Relaxed structures: P21/m Ta2Se3(10-1) on Fm-3m K2Te(110)

4 cells of Ta2Se3(10-1) on 3 of K2Te(110), with [101] along [1-1-2]; the film is strained by +3.1% and +0.5% in the plane and −1.0% along its normal. The learned potential PET-MAD placed the film on the substrate, for up to three pairs of terminations. DFT then relaxed up to 6 Å on each side of the interface, with the rest of the substrate held and the rest of the film rigid, and the same atoms of each slab alone.

The interface (42 K, 48 Se, 32 Ta and 21 Te atoms), relaxed in r2SCAN+rVV10:
143
Lattice="5.7496 8.1311 0 -11.4991 8.1311 0 0 0 43.2" pbc="T T F"
K -8.629 6.262 6.975
K -2.879 6.262 6.975
K 2.871 6.262 6.975
Te -5.755 8.13 7.045
Te -0.005 8.13 7.045
Te 5.744 8.13 7.045
K -8.63 9.998 6.979
K -2.88 9.998 6.979
K 2.869 9.998 6.979
Te -2.881 4.066 9.716
Te 2.869 4.066 9.716
Te -2.881 12.197 9.716
K -0.003 2.044 9.811
K -5.753 6.087 9.813
K -0.003 6.087 9.813
K -5.752 10.175 9.811
K -0.003 10.175 9.811
K -5.753 14.218 9.813
Te 0 0 12.639
K -2.875 2.033 12.639
K -8.624 6.098 12.639
K -2.875 6.098 12.639
K 2.875 6.098 12.639
Te -5.75 8.131 12.639
Te 0 8.131 12.639
K -8.624 10.164 12.639
K -2.875 10.164 12.639
K 0 2.033 15.513
Te -2.875 4.066 15.513
Te 2.875 4.066 15.513
K -5.75 6.098 15.513
K 0 6.098 15.513
K -5.75 10.164 15.513
K 0 10.164 15.513
Te -2.875 12.197 15.513
K -5.75 14.229 15.513
Te 0 0 18.388
K -2.875 2.033 18.388
K -8.624 6.098 18.388
K -2.875 6.098 18.388
K 2.875 6.098 18.388
Te -5.75 8.131 18.388
Te 0 8.131 18.388
K -8.624 10.164 18.388
K -2.875 10.164 18.388
K -0.004 2.132 21.096
K -5.774 10.296 21.101
K -5.691 14.098 21.081
K -5.736 6.098 21.177
Te -2.9 4.071 21.347
Te 2.827 4.126 21.286
Te -2.788 12.167 21.273
K -0.072 6.107 21.361
K 0.05 10.117 21.373
Te -5.687 16.215 23.636
Te -5.734 8.316 23.762
K 2.973 6.222 24.03
K -8.511 6.241 24.14
K -2.91 10.16 24.07
K -2.664 2.041 24.235
K -8.694 10.094 24.177
K -3.118 6.116 24.301
Te -0.038 7.998 24.395
Se 0.097 1.893 26.709
Se -5.699 5.987 26.722
Se -0.351 10.548 26.8
Se -6.058 14.556 26.822
Se -3.206 12.556 26.95
Se -2.695 4.055 27.002
Se -8.437 8.111 27.023
Se 2.621 8.482 26.951
Se 0.493 5.457 27.218
Se -5.27 9.536 27.24
Se -8.198 11.574 27.229
Se -2.506 7.508 27.253
Ta 0.016 7.977 27.554
Ta -5.709 12.034 27.749
Ta 2.965 5.941 27.764
Ta -2.792 9.998 27.763
Ta 1.683 10.624 28.437
Ta 4.927 8.457 28.477
Ta -0.854 12.542 28.496
Ta -4.087 14.75 28.485
Ta -0.615 3.45 28.642
Ta -4.017 5.679 28.638
Ta -9.739 9.732 28.634
Ta -6.352 7.521 28.66
Ta 0.96 6.145 29.706
Ta -1.937 8.196 29.713
Ta -4.795 10.215 29.762
Ta -7.688 12.254 29.751
Se 0.564 8.673 29.981
Se -2.061 1.973 30.067
Se -7.821 6.043 30.084
Se 3.469 6.66 30.118
Se -2.273 10.725 30.117
Se -5.189 12.754 30.104
Se -4.898 3.984 30.309
Se -1.616 5.545 30.333
Se -10.657 8.092 30.344
Se -7.365 9.611 30.377
Se 1.269 3.535 30.465
Se -4.465 7.592 30.482
Se 1.032 6.26 32.747
Se -1.843 8.293 32.747
Se -4.717 10.325 32.747
Se -7.592 12.358 32.747
Se 4.283 7.815 32.855
Se 1.408 9.848 32.855
Se -1.467 11.881 32.855
Se -4.342 13.914 32.855
Se -1.21 3.084 33.022
Se -4.084 5.117 33.022
Se -6.959 7.149 33.022
Se -9.834 9.182 33.022
Ta 1.319 3.613 33.358
Ta -1.555 5.645 33.358
Ta -4.43 7.678 33.358
Ta -7.305 9.711 33.358
Ta 3.179 6.244 34.498
Ta 0.304 8.277 34.498
Ta -2.571 10.309 34.498
Ta -5.446 12.342 34.498
Ta 3.176 9.302 34.602
Ta 0.301 11.335 34.602
Ta -2.573 13.368 34.602
Ta -5.448 15.401 34.602
Ta -0.712 3.797 35.361
Ta -3.587 5.83 35.361
Ta -6.462 7.863 35.361
Ta -9.337 9.896 35.361
Se 1.767 4.258 35.894
Se -1.108 6.291 35.894
Se -3.982 8.324 35.894
Se -6.857 10.357 35.894
Se -0.346 1.264 36.151
Se -3.22 3.296 36.151
Se -6.095 5.329 36.151
Se -8.97 7.362 36.151
Se 2.079 7.737 36.28
Se -0.796 9.77 36.28
Se -3.671 11.802 36.28
Se -6.546 13.835 36.28

The strained slab of P21/m Ta2Se3(10-1) alone (48 Se and 32 Ta atoms), relaxed in r2SCAN+rVV10:
80
Lattice="5.7496 8.1311 0 -11.4991 8.1311 0 0 0 23.04" pbc="T T F"
Se -2.776 3.926 6.706
Se -8.525 7.991 6.706
Se 2.556 8.427 6.829
Se -3.194 12.493 6.83
Se -0.32 10.507 6.936
Se -6.07 14.573 6.936
Se 0.175 1.985 7.029
Se -5.574 6.05 7.03
Se 0.426 5.453 7.246
Se -5.323 9.518 7.246
Se -2.398 7.483 7.252
Se -8.147 11.549 7.252
Ta 2.926 5.921 7.741
Ta -2.824 9.986 7.741
Ta 0.078 7.955 7.751
Ta -5.671 12.021 7.751
Ta 4.575 8.594 8.48
Ta 2.015 10.506 8.461
Ta -1.174 12.659 8.481
Ta -3.735 14.571 8.461
Ta -1.117 3.627 8.632
Ta -3.506 5.445 8.642
Ta -6.866 7.693 8.632
Ta -9.256 9.511 8.643
Ta 0.932 6.146 9.747
Ta -4.818 10.212 9.747
Ta -1.919 8.165 9.752
Ta -7.668 12.23 9.752
Se -4.937 3.975 10.097
Se 3.434 6.633 10.103
Se -10.687 8.041 10.097
Se 0.594 8.679 10.113
Se -2.316 10.698 10.103
Se -5.156 12.745 10.113
Se -2.05 1.959 10.31
Se -7.8 6.025 10.31
Se 1.255 3.498 10.377
Se -4.494 7.564 10.377
Se -1.612 5.545 10.467
Se -7.361 9.61 10.467
Se 1.027 6.242 12.755
Se -1.848 8.275 12.755
Se -4.723 10.308 12.755
Se -7.597 12.34 12.755
Se 4.277 7.798 12.864
Se 1.403 9.83 12.864
Se -1.472 11.863 12.864
Se -4.347 13.896 12.864
Se -1.215 3.066 13.03
Se -4.09 5.099 13.03
Se -6.965 7.132 13.03
Se -9.839 9.165 13.03
Ta 1.314 3.595 13.366
Ta -1.561 5.628 13.366
Ta -4.436 7.66 13.366
Ta -7.31 9.693 13.366
Ta 3.173 6.226 14.507
Ta 0.298 8.259 14.507
Ta -2.576 10.292 14.507
Ta -5.451 12.324 14.507
Ta 3.171 9.285 14.611
Ta 0.296 11.318 14.611
Ta -2.579 13.35 14.611
Ta -5.453 15.383 14.611
Ta -0.718 3.78 15.369
Ta -3.592 5.812 15.369
Ta -6.467 7.845 15.369
Ta -9.342 9.878 15.369
Se 1.762 4.241 15.902
Se -1.113 6.273 15.902
Se -3.988 8.306 15.902
Se -6.863 10.339 15.902
Se -0.351 1.246 16.16
Se -3.226 3.279 16.16
Se -6.101 5.312 16.16
Se -8.976 7.345 16.16
Se 2.073 7.719 16.289
Se -0.801 9.752 16.289
Se -3.676 11.785 16.289
Se -6.551 13.818 16.289
